Relaxed surfaces of WSi (P4/nmm)

Miller indices refer to the conventional cell with roughly a = 3.2 Å, c = 5.7 Å. A slab's termination, or an adsorbate's site, needn't be the most stable one. Unless it was free, the lattice is the bulk crystal's, which may come from another functional.

A (110) slab with H added as an adsorbate (HSi16W16), relaxed in RPBE with the first 16 atoms held:
33
Lattice="4.5208 5.6466 0 -4.5208 5.6466 0 0 0 21.5213" pbc="T T F"
Si 0 3.592 5.998
Si -2.26 7.701 5.998
Si 2.26 7.701 5.998
Si 0 9.239 5.998
W 0 0.758 6.24
W -2.26 4.889 6.24
W 2.26 4.889 6.24
W 0 6.404 6.24
Si 0 2.168 8.337
Si -2.26 3.479 8.337
Si 2.26 3.479 8.337
Si 0 7.814 8.337
W 0 4.796 8.42
W -2.26 6.498 8.42
W 2.26 6.498 8.42
W 0 10.442 8.42
W -0.004 0.839 10.607
W -2.256 4.809 10.607
W 2.257 4.779 10.611
W 0.005 6.513 10.61
Si 0.003 3.483 10.656
Si -2.253 7.801 10.703
Si 2.259 7.811 10.655
Si -0.006 9.139 10.705
W -0.033 4.888 12.77
W -2.297 6.406 12.846
W 2.299 6.408 12.768
Si -0.037 2.155 12.934
Si -2.215 3.494 12.935
W 0.04 10.531 12.851
Si 2.252 3.624 13.048
Si 0.013 7.67 13.047
H -3.39 5.646 14.215

A (110) slab with H added as an adsorbate (HSi16W16), relaxed in RPBE with the first 16 atoms held:
33
Lattice="4.5208 5.6466 0 -4.5208 5.6466 0 0 0 21.5213" pbc="T T F"
Si 0 3.592 5.998
Si -2.26 7.701 5.998
Si 2.26 7.701 5.998
Si 0 9.239 5.998
W 0 0.758 6.24
W -2.26 4.889 6.24
W 2.26 4.889 6.24
W 0 6.404 6.24
Si 0 2.168 8.337
Si -2.26 3.479 8.337
Si 2.26 3.479 8.337
Si 0 7.814 8.337
W 0 4.796 8.42
W -2.26 6.498 8.42
W 2.26 6.498 8.42
W 0 10.442 8.42
W 0.009 0.856 10.619
W -2.26 4.778 10.574
W 2.26 4.8 10.6
W -0.009 6.502 10.619
Si 0.005 3.491 10.677
Si -2.26 7.815 10.707
Si 2.26 7.82 10.684
Si -0.005 9.137 10.677
W -0.022 4.92 12.77
W 2.26 6.397 12.79
W 0.022 10.566 12.77
W -2.26 6.495 12.903
Si -0.039 2.109 12.999
Si -2.26 3.617 12.979
Si 2.26 3.634 13.044
Si 0.039 7.756 12.999
H -2.26 6.739 14.637

A (110) slab with OH added as an adsorbate (HOSi16W16), relaxed in RPBE with the first 16 atoms held:
34
Lattice="4.5208 5.6466 0 -4.5208 5.6466 0 0 0 21.5213" pbc="T T F"
Si 0 3.592 5.998
Si -2.26 7.701 5.998
Si 2.26 7.701 5.998
Si 0 9.239 5.998
W 0 0.758 6.24
W -2.26 4.889 6.24
W 2.26 4.889 6.24
W 0 6.404 6.24
Si 0 2.168 8.337
Si -2.26 3.479 8.337
Si 2.26 3.479 8.337
Si 0 7.814 8.337
W 0 4.796 8.42
W -2.26 6.498 8.42
W 2.26 6.498 8.42
W 0 10.442 8.42
W -0.007 0.869 10.6
W -2.258 4.805 10.608
W 2.26 4.775 10.611
W 0.003 6.494 10.618
Si 0.001 9.142 10.646
Si 0.004 3.483 10.697
Si -2.263 7.792 10.715
Si 2.262 7.805 10.652
W 2.198 6.408 12.772
W 0.048 10.561 12.751
Si -2.314 3.479 12.912
W -0.025 4.82 12.857
W -2.208 6.417 12.877
Si 0.052 7.868 12.905
Si -0.012 2.023 13.038
Si 2.293 3.622 13.04
O -1.119 5.628 14.589
H -0.527 6.266 15.03

A (110) slab with OH added as an adsorbate (HOSi16W16), relaxed in RPBE with the first 16 atoms held:
34
Lattice="4.5208 5.6466 0 -4.5208 5.6466 0 0 0 21.5213" pbc="T T F"
Si 0 3.592 5.998
Si -2.26 7.701 5.998
Si 2.26 7.701 5.998
Si 0 9.239 5.998
W 0 0.758 6.24
W -2.26 4.889 6.24
W 2.26 4.889 6.24
W 0 6.404 6.24
Si 0 2.168 8.337
Si -2.26 3.479 8.337
Si 2.26 3.479 8.337
Si 0 7.814 8.337
W 0 4.796 8.42
W -2.26 6.498 8.42
W 2.26 6.498 8.42
W 0 10.442 8.42
W 0.018 0.857 10.615
W -2.26 4.791 10.606
W 2.261 4.786 10.609
W -0.018 6.505 10.618
Si 0.008 3.491 10.653
Si -2.261 7.794 10.742
Si 2.261 7.81 10.667
Si -0.006 9.139 10.653
W -0.05 4.882 12.757
W 2.257 6.388 12.778
W 0.054 10.539 12.755
Si -0.11 2.133 12.928
Si 0.111 7.791 12.925
Si -2.261 3.579 12.975
W -2.254 6.513 13.046
Si 2.267 3.685 13.066
O -2.243 6.68 14.995
H -2.259 5.853 15.504
